Relaxed structures: Fm-3m Pt(100) on Fm-3m SrSe(100)

5 cells of Pt(100) on 2 of SrSe(100), with [031] along [001]; the film is strained by +0.5% and +0.5% in the plane and −0.7% along its normal. The learned potential PET-MAD placed the film on the substrate, for up to three pairs of terminations. DFT then relaxed up to 6 Å on each side of the interface, with the rest of the substrate held and the rest of the film rigid, and the same atoms of each slab alone.

The interface (Pt30Se12Sr12), relaxed in r2SCAN+rVV10:
54
Lattice="4.4203 4.4203 0 -4.4203 4.4203 0 0 0 40.96" pbc="T T F"
Se 0.001 0.004 6.56
Sr -2.209 2.214 6.641
Sr 2.212 2.214 6.641
Se 0.001 4.425 6.56
Sr 0.005 0.005 9.679
Se -2.21 2.214 9.704
Se 2.211 2.214 9.704
Sr 0.005 4.425 9.679
Se 0 0 12.815
Sr -2.21 2.21 12.815
Sr 2.21 2.21 12.815
Se 0 4.42 12.815
Sr 0 0 15.94
Se -2.21 2.21 15.94
Se 2.21 2.21 15.94
Sr 0 4.42 15.94
Se -4.396 4.438 19.041
Se -0.023 4.401 19.041
Sr 2.225 2.233 19.055
Sr 2.196 6.606 19.055
Se 2.238 2.302 22.173
Sr -4.327 4.391 22.16
Sr -0.092 4.446 22.161
Se 2.184 6.535 22.171
Pt 1.375 6.192 24.52
Pt -1.363 7.055 24.52
Pt -2.205 4.413 24.801
Pt -0.425 0.906 24.897
Pt 0.435 3.499 24.896
Pt -0.39 5.347 26.636
Pt 0.4 7.898 26.636
Pt 1.38 1.734 26.735
Pt -1.37 2.671 26.735
Pt 2.215 4.413 26.689
Pt -0.454 0.869 28.624
Pt 0.463 3.536 28.624
Pt -2.205 4.412 28.637
Pt 1.321 6.196 28.631
Pt -1.311 7.049 28.631
Pt 1.331 1.76 30.566
Pt -1.321 2.644 30.566
Pt 2.215 4.412 30.566
Pt -0.437 5.296 30.566
Pt 0.447 7.949 30.566
Pt -0.436 0.877 32.512
Pt 0.448 3.529 32.512
Pt -2.204 4.413 32.512
Pt 1.332 6.181 32.512
Pt -1.32 7.065 32.512
Pt 1.333 1.762 34.41
Pt -1.319 2.646 34.41
Pt 2.217 4.414 34.41
Pt -0.435 5.298 34.41
Pt 0.449 7.951 34.41

The strained slab of Fm-3m Pt(100) alone (Pt30), relaxed in r2SCAN+rVV10:
30
Lattice="4.4203 4.4203 0 -4.4203 4.4203 0 0 0 23.04" pbc="T T F"
Pt -0.431 0.879 6.706
Pt 0.453 3.529 6.706
Pt -2.199 4.414 6.706
Pt 1.337 6.182 6.707
Pt -1.315 7.066 6.705
Pt 1.334 1.758 8.602
Pt -1.318 2.643 8.602
Pt 2.218 4.411 8.601
Pt -0.434 5.295 8.601
Pt 0.449 7.947 8.601
Pt -0.437 0.872 10.547
Pt 0.447 3.524 10.547
Pt -2.205 4.408 10.547
Pt 1.331 6.176 10.546
Pt -1.321 7.061 10.546
Pt 1.332 1.756 12.49
Pt -1.32 2.64 12.49
Pt 2.216 4.408 12.49
Pt -0.436 5.292 12.49
Pt 0.448 7.944 12.49
Pt -0.435 0.872 14.437
Pt 0.449 3.524 14.437
Pt -2.203 4.408 14.437
Pt 1.333 6.176 14.437
Pt -1.319 7.06 14.437
Pt 1.334 1.758 16.335
Pt -1.318 2.642 16.335
Pt 2.218 4.41 16.335
Pt -0.434 5.294 16.335
Pt 0.45 7.946 16.335
